Relaxed structures from a DFT study of these cases:
- tetrakis(dimethylamido)hafnium adsorbed on a full inhibitor layer of acetylacetone (enol) (bound by Hacac + OH* → C5H7O2* + H2O; 3.6 per nm²) on amorphous Al2O3 with 7.2 OH per nm²
- the reaction [C5H7O2]* + Hf(NMe2)4 → NMe2* + [C5H7O2]Hf(NMe2)3* (Hf(NMe2)4 = tetrakis(dimethylamido)hafnium) at a full inhibitor layer of acetylacetone (enol) (bound by Hacac + OH* → C5H7O2* + H2O; 3.6 per nm²) on amorphous Al2O3 with 7.2 OH per nm²
- the reaction O-H* + Hf(NMe2)4 → O-Hf(NMe2)3* + HNMe2 (Hf(NMe2)4 = tetrakis(dimethylamido)hafnium) at a full inhibitor layer of acetylacetone (enol) (bound by Hacac + OH* → C5H7O2* + H2O; 3.6 per nm²) on amorphous Al2O3 with 7.2 OH per nm²
- tetrakis(dimethylamido)hafnium adsorbed on a full inhibitor layer of acetylacetone (enol) (bound by Hacac + OH* → C5H7O2* + H2O; 3.6 per nm²), less one molecule per cell, on amorphous Al2O3 with 7.2 OH per nm²
- the reaction O-H* + Hf(NMe2)4 → O-Hf(NMe2)3* + HNMe2 (Hf(NMe2)4 = tetrakis(dimethylamido)hafnium) at a full inhibitor layer of acetylacetone (enol) (bound by Hacac + OH* → C5H7O2* + H2O; 3.6 per nm²), less one molecule per cell, on amorphous Al2O3 with 7.2 OH per nm²
- the reaction [C5H7O2]* + Hf(NMe2)4 → NMe2* + [C5H7O2]Hf(NMe2)3* (Hf(NMe2)4 = tetrakis(dimethylamido)hafnium) at a full inhibitor layer of acetylacetone (enol) (bound by Hacac + OH* → C5H7O2* + H2O; 3.6 per nm²), less one molecule per cell, on amorphous Al2O3 with 7.2 OH per nm²

They can include metastable forms and reference structures, such as a clean host or a free molecule. Learned potentials proposed many of the starting structures, and made any amorphous part.

A slab (Al36C28H62HfN4O65), relaxed in r2SCAN+rVV10 with the first 52 atoms held:
196
Lattice="10.3634 0 0 -0.0736 10.699 0 0 0 35" pbc="T T F"
H 0.559 4.656 6
H 9.607 0.713 6.199
H 5.632 10.403 6.731
O 0.467 5.129 6.829
O 9.748 10.666 6.761
H 9.216 6.821 7.071
O 5.081 10.394 7.52
H 5.85 3.325 7.611
H 1.074 0.032 7.696
O 8.667 6.339 7.703
O 9.895 2.857 7.856
O 7.309 9.059 7.923
O 7.394 1.112 8.008
O 5.21 2.731 8.013
O 2.407 3.369 8.13
Al 9.449 4.684 8.081
Al 1.776 5.05 8.104
O 2.843 6.349 8.106
Al 8.641 10.293 8.097
O 1.708 0.529 8.281
Al 1.059 2.227 8.485
Al 5.694 1.061 8.626
O 7.882 4.029 8.639
O 9.609 8.793 8.656
Al 8.473 2.212 8.85
Al 5.698 9.097 8.78
Al 8.071 7.672 8.858
O 3.776 9.044 9.201
Al 3.864 3.176 9.336
O 0.419 4.942 9.326
O 9.387 0.712 9.424
Al 3.141 7.388 9.432
O 4.031 1.361 9.509
O 6.329 7.542 9.528
Al 2.936 10.63 9.5
O 5.972 10.427 9.972
Al 6.879 4.149 10.114
O 0.801 2.328 10.245
O 5.134 4.168 10.174
Al 10.305 8.272 10.16
O 1.593 7.613 10.329
O 9.011 7.104 10.36
O 7.605 2.534 10.503
O 2.728 4.054 10.619
Al 0.226 0.58 10.739
O 4.096 6.629 10.674
Al 0.954 4.024 10.781
O 1.936 10.629 10.955
O 7.274 5.504 11.122
Al 5.875 6.843 11.183
O 9.971 9.604 11.252
Al 4.009 4.947 11.604
Al 8.897 5.927 11.728
Al 5.927 10.162 11.657
O 10.012 4.533 11.938
Al 8.078 1.84 12.087
Al 1.995 7.246 12.054
O 9.767 1.296 12.215
O 6.398 8.468 12.191
O 2.469 5.629 12.547
O 4.42 10.518 12.545
O 6.94 0.603 12.557
O 5.229 5.967 12.604
O 0.25 7.386 12.608
O 4.567 3.536 12.741
Al 2.569 10.392 12.673
Al 10.082 9.114 12.887
O 2.777 8.506 13.014
O 7.772 3.157 13.268
O 2.348 1.389 13.371
O 0.922 10.173 13.502
O 8.575 5.882 13.613
Al 0.372 1.157 13.764
Al 3.527 2.577 13.825
Al 6.058 3.325 13.765
Al 9.439 4.212 13.883
Al 7.085 8.514 13.864
O 8.841 8.524 13.975
Al 5.278 0.188 14.128
O 0.264 2.899 14.204
Al 2.246 5.299 14.271
Al 5.115 6.137 14.292
Al 9.981 6.96 14.351
O 5.11 1.899 14.499
H 1.145 3.242 14.51
O 0.532 5.448 14.534
O 2.709 3.742 14.805
O 3.468 6.55 14.834
O 6.456 7.177 14.785
O 6.633 10.002 14.782
O 9.532 0.629 14.943
O 6.005 4.709 14.891
Al 2.857 8.293 14.853
O 3.821 9.935 14.98
O 0.984 8.081 15.093
H 0.644 8.97 15.276
Al 7.494 5.72 15.373
Al 8.103 0.08 15.62
O 8.522 4.206 15.616
H 3.67 10.235 15.921
O 9.058 6.727 16.008
O 7.423 1.526 16.492
H 0.918 3.059 16.467
H 5.124 3.66 16.591
O 2.96 8.364 16.682
H 0.812 5.233 16.835
Al 8.357 3.028 16.883
H 1.235 6.926 16.941
O 6.733 6.167 17.128
O 8.241 9.738 17.052
C 9.539 6.453 17.205
H 6.968 1.155 17.304
O 3.398 0.245 17.44
H 4.779 2.139 17.424
C 0.605 6.157 17.379
H 0.439 10.476 17.389
C 0.83 2.736 17.499
H 0.291 8.737 17.468
H 1.31 1.749 17.573
C 4.886 3.224 17.56
H 2.967 5.957 17.636
H 4.651 6.395 17.651
N 9.814 2.73 17.934
H 3.92 3.586 17.913
C 3.361 8.057 17.852
C 0.052 9.653 18.002
H 1.438 3.426 18.11
C 3.685 6.618 18.113
C 8.944 9.841 18.13
O 7.172 3.579 18.192
C 7.325 6.539 18.181
C 8.72 6.462 18.3
H 0.827 6.016 18.434
C 5.958 3.496 18.541
C 3.343 10.422 18.572
O 6.43 0.49 18.735
C 3.478 9.026 18.837
H 5.947 7.927 18.986
H 0.567 9.658 18.963
H 3.748 6.402 19.179
C 9.72 2.439 19.317
H 9.175 6.457 19.281
C 6.544 7.079 19.334
C 8.383 10.113 19.367
H 2.627 1.467 19.518
H 10.329 1.572 19.614
H 8.696 2.265 19.647
C 7.099 10.675 19.598
H 5.859 6.33 19.731
C 3.31 0.651 19.764
H 2.287 4.824 19.833
H 4.301 1.081 19.934
H 10.145 3.3 19.932
C 5.586 3.626 19.912
H 3.649 8.708 19.859
H 4.551 3.407 20.136
H 7.219 7.423 20.115
H 1.239 7.152 20.169
H 9.022 9.979 20.231
H 2.982 0.141 20.672
O 7.627 4.339 20.869
C 1.989 4.673 20.879
C 6.687 0.001 21.034
H 1.901 3.593 21.035
C 6.394 3.934 20.978
H 5.802 9.972 21.135
N 0.754 5.355 21.208
C 0.928 6.797 21.162
H 6.271 0.983 21.269
H -0.003 7.309 21.421
H 2.818 5.032 21.511
H 0.784 1.822 21.63
H 7.397 10.444 21.748
Hf 9.413 4.407 21.839
H 1.704 7.126 21.872
H 7.103 6.609 22.282
H 4.819 3.503 22.388
C 5.861 3.818 22.375
H 10.099 0.693 22.488
C 0.287 1.641 22.584
N 9.764 2.734 22.934
H 6.462 3.081 22.918
H 5.966 4.764 22.909
H 8.181 7.8 23.022
C 7.763 6.786 23.132
N 8.803 5.787 23.188
H 1.065 1.494 23.347
H 7.153 6.789 24.049
H 8.498 1.591 24.187
C 9.126 2.494 24.215
H 10.194 7.005 24.226
H 0.15 5.266 24.3
C 9.716 6.017 24.292
H 8.491 3.337 24.498
H 9.87 2.348 25.012
H 9.198 5.959 25.261

A slab (Al36C28H62HfN4O65), relaxed in r2SCAN+rVV10 with the first 52 atoms held:
196
Lattice="10.3634 0 0 -0.0736 10.699 0 0 0 35" pbc="T T F"
H 0.559 4.656 6
H 9.607 0.713 6.199
H 5.632 10.403 6.731
O 0.467 5.129 6.829
O 9.748 10.666 6.761
H 9.216 6.821 7.071
O 5.081 10.394 7.52
H 5.85 3.325 7.611
H 1.074 0.032 7.696
O 8.667 6.339 7.703
O 9.895 2.857 7.856
O 7.309 9.059 7.923
O 7.394 1.112 8.008
O 5.21 2.731 8.013
O 2.407 3.369 8.13
Al 9.449 4.684 8.081
Al 1.776 5.05 8.104
O 2.843 6.349 8.106
Al 8.641 10.293 8.097
O 1.708 0.529 8.281
Al 1.059 2.227 8.485
Al 5.694 1.061 8.626
O 7.882 4.029 8.639
O 9.609 8.793 8.656
Al 8.473 2.212 8.85
Al 5.698 9.097 8.78
Al 8.071 7.672 8.858
O 3.776 9.044 9.201
Al 3.864 3.176 9.336
O 0.419 4.942 9.326
O 9.387 0.712 9.424
Al 3.141 7.388 9.432
O 4.031 1.361 9.509
O 6.329 7.542 9.528
Al 2.936 10.63 9.5
O 5.972 10.427 9.972
Al 6.879 4.149 10.114
O 0.801 2.328 10.245
O 5.134 4.168 10.174
Al 10.305 8.272 10.16
O 1.593 7.613 10.329
O 9.011 7.104 10.36
O 7.605 2.534 10.503
O 2.728 4.054 10.619
Al 0.226 0.58 10.739
O 4.096 6.629 10.674
Al 0.954 4.024 10.781
O 1.936 10.629 10.955
O 7.274 5.504 11.122
Al 5.875 6.843 11.183
O 9.971 9.604 11.252
Al 4.009 4.947 11.604
Al 8.898 5.927 11.729
Al 5.926 10.16 11.657
O 10.014 4.533 11.94
Al 8.077 1.84 12.088
Al 1.994 7.246 12.054
O 9.766 1.297 12.214
O 6.397 8.467 12.191
O 2.469 5.63 12.55
O 4.42 10.516 12.544
O 6.935 0.605 12.559
O 5.229 5.969 12.605
O 0.25 7.384 12.609
O 4.568 3.536 12.739
Al 2.57 10.394 12.672
Al 10.085 9.113 12.889
O 2.776 8.507 13.014
O 7.772 3.156 13.268
O 2.349 1.392 13.369
O 0.925 10.176 13.499
O 8.575 5.88 13.614
Al 0.374 1.158 13.76
Al 3.528 2.579 13.824
Al 6.058 3.324 13.765
Al 9.437 4.212 13.886
Al 7.085 8.51 13.864
O 8.84 8.523 13.974
Al 5.283 0.191 14.124
O 0.265 2.9 14.203
Al 2.244 5.302 14.274
Al 5.113 6.137 14.294
Al 9.975 6.96 14.352
O 5.109 1.9 14.499
H 1.145 3.244 14.507
O 0.531 5.451 14.543
O 2.713 3.745 14.805
O 3.466 6.557 14.838
O 6.456 7.174 14.788
O 6.633 9.999 14.78
O 9.533 0.63 14.936
O 6.001 4.707 14.891
Al 2.851 8.299 14.851
O 3.822 9.939 14.981
O 0.976 8.084 15.09
H 0.632 8.963 15.309
Al 7.489 5.713 15.378
Al 8.105 0.079 15.614
O 8.521 4.202 15.619
H 3.67 10.239 15.92
O 9.046 6.728 16.009
H 0.938 3.043 16.45
O 7.423 1.523 16.482
H 5.158 3.634 16.605
O 2.942 8.382 16.68
Al 8.376 3.01 16.882
H 0.808 5.257 16.889
H 1.213 6.959 16.926
O 8.258 9.738 17.044
O 6.72 6.152 17.131
C 9.523 6.475 17.21
H 6.958 1.151 17.288
C 0.592 6.202 17.395
H 0.425 10.511 17.391
O 3.394 0.248 17.466
H 4.801 2.13 17.462
C 0.856 2.744 17.489
H 1.373 1.778 17.592
C 4.916 3.217 17.581
H 2.956 5.958 17.598
H 4.639 6.398 17.622
H 0.319 8.772 17.559
C 3.347 8.057 17.843
N 9.839 2.696 17.917
H 3.951 3.591 17.925
C 0.049 9.711 18.04
H 1.436 3.472 18.085
C 3.672 6.615 18.085
C 8.935 9.868 18.136
O 7.206 3.549 18.214
C 7.306 6.541 18.181
C 8.701 6.484 18.304
H 0.816 6.108 18.455
C 5.99 3.496 18.56
C 3.339 10.414 18.591
O 6.381 0.466 18.684
C 3.466 9.014 18.841
H 5.936 7.945 18.968
H 0.547 9.776 19.007
H 3.736 6.386 19.147
C 9.755 2.486 19.322
H 9.154 6.487 19.285
C 6.515 7.087 19.324
C 8.335 10.123 19.359
H 2.44 1.3 19.633
C 7.023 10.63 19.556
H 0.049 1.673 19.671
H 8.74 2.268 19.653
H 5.811 6.351 19.709
C 3.294 0.635 19.79
H 4.195 1.25 19.834
H 2.126 5.081 19.848
H 10.107 3.404 19.877
C 5.61 3.696 19.921
H 3.638 8.681 19.858
H 4.558 3.566 20.136
H 7.181 7.424 20.116
H 1.124 7.377 20.235
H 8.949 9.987 20.242
H 3.176 0.097 20.733
O 7.68 4.314 20.883
C 1.827 4.889 20.886
H 5.593 9.874 20.932
H 1.715 3.804 20.983
C 6.41 4.05 20.981
C 6.453 10.55 20.959
N 0.6 5.583 21.239
C 0.781 7.02 21.217
H 6.148 0.83 21.264
H 10.209 7.537 21.445
H 2.662 5.201 21.536
H 7.171 10.178 21.69
Hf 9.429 4.434 21.925
H 1.531 7.343 21.956
H 9.747 0.735 22.126
H 8.305 1.742 22.226
H 8.062 6.961 22.208
C 5.804 4.189 22.347
H 4.764 3.868 22.363
C 9.266 1.534 22.708
H 1.61 1.76 22.738
H 5.865 5.232 22.67
N 10.089 2.726 22.757
H 6.378 3.607 23.074
C 1.028 2.48 23.335
C 8.177 6.776 23.283
H 1.604 3.407 23.4
N 8.765 5.476 23.529
H 9.057 1.142 23.714
H 7.174 6.859 23.73
H 8.788 7.594 23.693
H 0.941 2.073 24.352
C 8.815 5.166 24.938
H 9.269 4.186 25.094
H 7.807 5.152 25.382
H 9.401 5.909 25.499

A slab (Al36C20H38O65), relaxed in r2SCAN+rVV10 with the first 52 atoms held:
159
Lattice="10.3634 0 0 -0.0736 10.699 0 0 0 30" pbc="T T F"
H 0.559 4.656 6
H 9.607 0.713 6.199
H 5.632 10.403 6.731
O 0.467 5.129 6.829
O 9.748 10.666 6.761
H 9.216 6.821 7.071
O 5.081 10.394 7.52
H 5.85 3.325 7.611
H 1.074 0.032 7.696
O 8.667 6.339 7.703
O 9.895 2.857 7.856
O 7.309 9.059 7.923
O 7.394 1.112 8.008
O 5.21 2.731 8.013
O 2.407 3.369 8.13
Al 9.449 4.684 8.081
Al 1.776 5.05 8.104
O 2.843 6.349 8.106
Al 8.641 10.293 8.097
O 1.708 0.529 8.281
Al 1.059 2.227 8.485
Al 5.694 1.061 8.626
O 7.882 4.029 8.639
O 9.609 8.793 8.656
Al 8.473 2.212 8.85
Al 5.698 9.097 8.78
Al 8.071 7.672 8.858
O 3.776 9.044 9.201
Al 3.864 3.176 9.336
O 0.419 4.942 9.326
O 9.387 0.712 9.424
Al 3.141 7.388 9.432
O 4.031 1.361 9.509
O 6.329 7.542 9.528
Al 2.936 10.63 9.5
O 5.972 10.427 9.972
Al 6.879 4.149 10.114
O 0.801 2.328 10.245
O 5.134 4.168 10.174
Al 10.305 8.272 10.16
O 1.593 7.613 10.329
O 9.011 7.104 10.36
O 7.605 2.534 10.503
O 2.728 4.054 10.619
Al 0.226 0.58 10.739
O 4.096 6.629 10.674
Al 0.954 4.024 10.781
O 1.936 10.629 10.955
O 7.274 5.504 11.122
Al 5.875 6.843 11.183
O 9.971 9.604 11.252
Al 4.009 4.947 11.604
Al 8.901 5.924 11.723
Al 5.914 10.172 11.659
O 10.013 4.528 11.949
Al 8.102 1.829 12.074
Al 2.003 7.257 12.055
O 9.794 1.338 12.192
O 6.353 8.454 12.17
O 6.977 0.589 12.515
O 4.403 10.519 12.545
O 2.481 5.638 12.554
O 5.26 5.889 12.628
O 0.271 7.41 12.61
O 4.497 3.506 12.695
Al 2.547 10.386 12.676
Al 10.06 9.147 12.911
O 2.794 8.493 13.027
O 7.731 3.139 13.263
O 2.309 1.4 13.353
O 0.925 10.181 13.493
Al 5.994 3.253 13.605
O 8.592 5.903 13.604
Al 0.349 1.154 13.757
Al 3.469 2.575 13.822
Al 7.056 8.52 13.825
Al 9.461 4.23 13.924
O 8.804 8.487 13.938
Al 5.162 0.146 14.169
O 0.218 2.873 14.307
Al 2.243 5.297 14.275
Al 5.124 6.029 14.331
Al 10.03 6.977 14.317
O 5.061 1.883 14.446
O 0.523 5.427 14.503
H 1.074 3.213 14.664
O 6.45 7.125 14.715
O 6.546 9.977 14.743
O 9.405 0.562 14.769
O 2.716 3.752 14.821
O 3.5 6.521 14.855
Al 2.862 8.286 14.871
O 6.011 4.504 14.988
O 3.73 9.949 14.999
O 1.016 8.047 15.065
Al 7.656 5.933 15.347
Al 7.976 0.193 15.538
O 8.463 4.323 15.618
H 0.693 8.652 15.743
H 3.475 10.324 15.92
O 9.175 6.808 15.999
Al 7.099 3.434 16.221
O 7.187 1.668 16.254
O 2.889 8.332 16.701
H 4.161 4.233 16.824
H 0.78 4.996 16.868
H 1.37 6.655 16.871
O 8.137 9.946 17.02
H 6.769 1.304 17.148
O 6.822 6.385 17.061
O 3.097 0.371 17.182
C 9.633 6.402 17.194
H 0.383 10.418 17.215
H 4.209 2.539 17.266
C 0.672 5.973 17.348
C 4.198 3.555 17.677
O 6.56 3.765 17.837
H 0.017 8.8 17.838
H 4.627 6.565 17.852
C 3.339 8.236 17.896
C 10.275 9.869 18.039
H 2.955 6.142 18.07
C 7.426 6.662 18.136
C 8.829 10.237 18.082
H 3.286 3.671 18.259
C 8.809 6.417 18.272
O 6.226 0.804 18.407
H 0.897 5.878 18.408
C 3.708 6.865 18.361
C 3.141 10.666 18.361
C 5.426 3.795 18.486
C 3.437 9.326 18.741
H 6.139 8.147 18.906
H 0.435 10.103 18.963
C 8.355 0.108 19.209
H 2.194 1.636 19.206
H 9.209 6.247 19.26
C 6.697 7.282 19.274
C 7.003 0.538 19.353
H 3.867 6.817 19.436
C 3.017 0.97 19.467
H 3.922 1.576 19.548
H 5.986 6.571 19.693
C 5.361 4.018 19.838
H 3.666 9.136 19.782
H 7.395 7.593 20.047
H 8.985 0.164 20.088
H 4.372 3.998 20.28
H 2.826 0.496 20.43
O 7.648 4.374 20.38
C 6.454 0.652 20.749
C 6.478 4.242 20.73
H 5.856 1.559 20.833
H 5.713 10.501 20.92
H 7.234 0.64 21.508
C 6.115 4.352 22.203
H 5.555 5.276 22.378
H 5.471 3.528 22.517
H 7.023 4.368 22.802

A slab (Al36C23H56HfN4O64), relaxed in r2SCAN+rVV10 with the first 52 atoms held:
184
Lattice="10.3634 0 0 -0.0736 10.699 0 0 0 32.5" pbc="T T F"
H 0.559 4.656 6
H 9.607 0.713 6.199
H 5.632 10.403 6.731
O 0.467 5.129 6.829
O 9.748 10.666 6.761
H 9.216 6.821 7.071
O 5.081 10.394 7.52
H 5.85 3.325 7.611
H 1.074 0.032 7.696
O 8.667 6.339 7.703
O 9.895 2.857 7.856
O 7.309 9.059 7.923
O 7.394 1.112 8.008
O 5.21 2.731 8.013
O 2.407 3.369 8.13
Al 9.449 4.684 8.081
Al 1.776 5.05 8.104
O 2.843 6.349 8.106
Al 8.641 10.293 8.097
O 1.708 0.529 8.281
Al 1.059 2.227 8.485
Al 5.694 1.061 8.626
O 7.882 4.029 8.639
O 9.609 8.793 8.656
Al 8.473 2.212 8.85
Al 5.698 9.097 8.78
Al 8.071 7.672 8.858
O 3.776 9.044 9.201
Al 3.864 3.176 9.336
O 0.419 4.942 9.326
O 9.387 0.712 9.424
Al 3.141 7.388 9.432
O 4.031 1.361 9.509
O 6.329 7.542 9.528
Al 2.936 10.63 9.5
O 5.972 10.427 9.972
Al 6.879 4.149 10.114
O 0.801 2.328 10.245
O 5.134 4.168 10.174
Al 10.305 8.272 10.16
O 1.593 7.613 10.329
O 9.011 7.104 10.36
O 7.605 2.534 10.503
O 2.728 4.054 10.619
Al 0.226 0.58 10.739
O 4.096 6.629 10.674
Al 0.954 4.024 10.781
O 1.936 10.629 10.955
O 7.274 5.504 11.122
Al 5.875 6.843 11.183
O 9.971 9.604 11.252
Al 4.009 4.947 11.604
Al 5.902 10.11 11.638
Al 8.884 5.951 11.721
O 10.016 4.571 11.908
Al 8.025 1.83 12.084
Al 2.001 7.264 12.067
O 9.709 1.262 12.217
O 6.432 8.441 12.198
O 4.396 10.482 12.497
O 6.83 0.626 12.552
O 2.501 5.652 12.551
O 5.232 5.992 12.626
O 0.262 7.395 12.607
O 4.561 3.539 12.726
Al 2.552 10.4 12.685
Al 10.1 9.103 12.896
O 2.712 8.543 13.062
O 7.734 3.167 13.192
O 2.369 1.365 13.385
O 8.608 5.912 13.595
O 0.834 10.231 13.579
Al 6.059 3.302 13.748
Al 0.308 1.196 13.762
Al 3.539 2.567 13.809
Al 9.566 4.295 13.772
Al 7.128 8.442 13.883
Al 5.415 0.218 13.998
O 0.368 2.956 13.993
O 8.885 8.517 14.02
Al 2.308 5.317 14.277
Al 5.174 6.119 14.332
Al 10.013 6.977 14.374
O 5.107 1.885 14.473
H 1.199 3.238 14.469
O 0.587 5.473 14.474
O 6.74 9.978 14.679
O 2.743 3.745 14.803
O 6.048 4.661 14.872
O 3.517 6.561 14.877
O 6.542 7.117 14.87
Al 2.892 8.318 14.923
O 4.047 9.866 14.93
O 9.322 1.033 15.037
O 1 8.057 15.121
O 8.732 4.114 15.45
Al 7.578 5.559 15.363
H 0.633 8.794 15.629
Al 7.99 0.012 15.818
H 4.195 9.867 15.89
Al 9.047 2.524 16.136
O 9.144 6.617 16.081
O 7.376 1.689 16.194
O 0.516 2.452 16.551
H 3.033 2.246 16.668
H 1.042 5.089 16.713
O 3.039 8.544 16.727
O 9.256 9.881 16.819
H 6.731 1.858 16.882
H 1.374 6.812 16.898
H 2.51 0.599 17.048
O 6.895 5.643 17.145
C 9.699 6.158 17.182
H 3.254 7.736 17.195
O 6.653 10.087 17.187
C 0.799 5.982 17.3
C 2.539 1.631 17.422
C 1.135 2.097 17.601
H 2.965 4.679 17.647
H 0.989 8.844 17.848
H 4.493 5.519 17.945
O 8.755 2.654 18.03
C 9.26 9.366 18.001
H 4.409 3.771 18.055
C 7.559 5.594 18.221
C 6.834 9.37 18.213
C 3.858 4.688 18.277
H 1.057 5.787 18.337
C 8.942 5.769 18.265
H 5.447 7.817 18.323
H 3.082 1.646 18.365
C 0.241 9.11 18.598
C 8.108 9.079 18.72
H 4.738 9.377 18.681
C 5.623 8.765 18.845
H 5.097 0.992 18.916
C 0.523 2.08 18.862
C 9.525 2.333 19
H 0.579 10.049 19.051
H 9.462 5.517 19.178
H 6.396 4.285 19.414
H 0.196 8.353 19.381
C 6.832 5.282 19.487
H 6 5.971 19.63
H 1.102 1.8 19.731
N 3.552 4.771 19.695
H 2.334 6.527 19.665
H 8.198 8.541 19.653
H 5.768 2.295 19.908
H 5.772 8.555 19.905
H 2.899 10.509 19.856
C 5.215 1.348 19.951
H 4.045 6.821 19.981
C 3.225 6.108 20.152
H 8.181 1.319 20.277
C 8.867 2.169 20.337
H 7.489 5.327 20.352
H 5.862 0.627 20.474
N 3.946 1.524 20.633
H 8.268 3.049 20.579
C 3.242 0.277 20.816
H 0.736 4.669 20.929
H 9.591 1.985 21.128
Hf 3.639 3.445 21.219
H 3.016 6.109 21.232
H 2.322 0.44 21.382
H 3.781 10.244 21.365
C 0.76 4.418 21.993
H 10.181 3.907 22.235
H 5.224 5.964 22.197
N 1.905 3.584 22.287
N 5.216 3.879 22.464
H 6.796 5.279 22.625
H 0.769 5.358 22.569
C 5.711 5.194 22.8
H 5.541 1.861 22.956
H 6.995 2.87 23.02
C 5.911 2.856 23.219
C 1.885 3.103 23.654
H 1.014 2.46 23.845
H 2.782 2.513 23.869
H 5.542 5.44 23.859
H 5.785 2.987 24.305
H 1.851 3.926 24.385

A slab (Al36C23H56HfN4O64), relaxed in r2SCAN+rVV10 with the first 52 atoms held:
184
Lattice="10.3634 0 0 -0.0736 10.699 0 0 0 32.5" pbc="T T F"
H 0.559 4.656 6
H 9.607 0.713 6.199
H 5.632 10.403 6.731
O 0.467 5.129 6.829
O 9.748 10.666 6.761
H 9.216 6.821 7.071
O 5.081 10.394 7.52
H 5.85 3.325 7.611
H 1.074 0.032 7.696
O 8.667 6.339 7.703
O 9.895 2.857 7.856
O 7.309 9.059 7.923
O 7.394 1.112 8.008
O 5.21 2.731 8.013
O 2.407 3.369 8.13
Al 9.449 4.684 8.081
Al 1.776 5.05 8.104
O 2.843 6.349 8.106
Al 8.641 10.293 8.097
O 1.708 0.529 8.281
Al 1.059 2.227 8.485
Al 5.694 1.061 8.626
O 7.882 4.029 8.639
O 9.609 8.793 8.656
Al 8.473 2.212 8.85
Al 5.698 9.097 8.78
Al 8.071 7.672 8.858
O 3.776 9.044 9.201
Al 3.864 3.176 9.336
O 0.419 4.942 9.326
O 9.387 0.712 9.424
Al 3.141 7.388 9.432
O 4.031 1.361 9.509
O 6.329 7.542 9.528
Al 2.936 10.63 9.5
O 5.972 10.427 9.972
Al 6.879 4.149 10.114
O 0.801 2.328 10.245
O 5.134 4.168 10.174
Al 10.305 8.272 10.16
O 1.593 7.613 10.329
O 9.011 7.104 10.36
O 7.605 2.534 10.503
O 2.728 4.054 10.619
Al 0.226 0.58 10.739
O 4.096 6.629 10.674
Al 0.954 4.024 10.781
O 1.936 10.629 10.955
O 7.274 5.504 11.122
Al 5.875 6.843 11.183
O 9.971 9.604 11.252
Al 4.009 4.947 11.604
Al 5.901 10.112 11.639
Al 8.884 5.952 11.72
O 10.015 4.571 11.908
Al 8.025 1.83 12.084
Al 2 7.264 12.066
O 9.709 1.262 12.218
O 6.43 8.442 12.199
O 2.5 5.652 12.549
O 4.395 10.483 12.5
O 6.83 0.626 12.555
O 5.232 5.991 12.626
O 0.262 7.397 12.607
O 4.562 3.538 12.728
Al 2.55 10.399 12.685
Al 10.098 9.103 12.895
O 2.713 8.542 13.063
O 7.735 3.167 13.194
O 2.364 1.365 13.384
O 8.607 5.915 13.593
O 0.834 10.229 13.58
Al 0.31 1.196 13.761
Al 3.536 2.567 13.808
Al 6.059 3.299 13.751
Al 9.562 4.296 13.769
Al 7.127 8.442 13.884
Al 5.409 0.215 14.004
O 0.362 2.956 13.996
O 8.883 8.518 14.02
Al 2.306 5.316 14.272
Al 5.173 6.116 14.33
Al 10.012 6.978 14.373
O 5.101 1.884 14.476
H 1.193 3.24 14.47
O 0.585 5.472 14.472
O 6.733 9.974 14.686
O 2.74 3.745 14.801
O 6.046 4.66 14.874
O 3.516 6.557 14.874
O 6.539 7.116 14.87
Al 2.89 8.314 14.923
O 4.036 9.869 14.935
O 9.327 1.032 15.04
O 0.999 8.055 15.125
O 8.73 4.121 15.449
Al 7.575 5.562 15.363
H 0.628 8.798 15.621
Al 7.985 0.021 15.815
H 4.181 9.867 15.896
Al 9.044 2.528 16.128
O 9.144 6.617 16.082
O 7.367 1.705 16.16
O 0.512 2.468 16.554
H 3.028 2.291 16.687
H 1.026 5.083 16.686
O 3.048 8.519 16.73
H 6.711 1.878 16.837
O 9.249 9.873 16.808
H 1.377 6.797 16.919
H 2.523 0.637 17.057
O 6.89 5.652 17.147
C 9.695 6.153 17.182
H 3.316 7.711 17.17
O 6.656 10.134 17.203
C 0.793 5.961 17.298
C 2.538 1.668 17.436
H 3.008 4.797 17.548
C 1.127 2.115 17.607
H 0.977 8.808 17.829
H 4.56 5.563 17.914
O 8.736 2.639 18.018
H 4.386 3.822 18.024
C 9.258 9.371 17.994
C 3.871 4.766 18.218
C 7.552 5.603 18.223
C 6.836 9.427 18.236
H 1.049 5.732 18.33
C 8.936 5.77 18.267
H 3.077 1.685 18.383
H 5.412 7.914 18.387
C 0.241 9.102 18.581
C 8.109 9.11 18.728
H 4.748 9.495 18.737
C 0.504 2.083 18.862
C 5.62 8.863 18.896
C 9.503 2.322 18.992
H 0.6 10.045 19.01
H 5.096 1.077 19.071
H 9.454 5.515 19.18
H 6.314 4.352 19.41
H 0.193 8.362 19.381
C 6.82 5.314 19.493
H 2.379 6.685 19.483
N 3.504 4.873 19.62
H 1.08 1.809 19.735
H 6.041 6.059 19.656
H 8.198 8.582 19.668
H 4.07 6.899 19.938
C 3.206 6.229 20.044
H 5.779 8.661 19.956
H 2.846 10.602 19.959
C 5.154 1.461 20.101
H 5.709 2.407 20.062
H 8.187 1.26 20.256
C 8.836 2.139 20.321
H 7.488 5.304 20.351
H 8.197 2.995 20.548
H 5.768 0.756 20.682
N 3.849 1.656 20.705
H 0.656 4.938 20.773
C 3.148 0.411 20.909
H 9.557 1.989 21.123
H 2.911 6.251 21.104
Hf 3.492 3.599 21.187
H 2.205 0.587 21.432
H 3.67 10.406 21.512
C 0.593 4.629 21.819
H 9.99 4.124 21.959
H 5.146 6.149 22.069
N 1.701 3.762 22.153
H 0.571 5.536 22.446
N 4.992 4.094 22.501
H 6.644 5.41 22.649
C 5.547 5.403 22.76
H 5.164 2.113 23.186
H 6.657 3.057 23.302
C 5.56 3.109 23.4
C 1.6 3.255 23.507
H 0.704 2.631 23.641
H 2.469 2.635 23.755
H 5.331 5.745 23.784
H 1.552 4.064 24.253
H 5.344 3.34 24.455
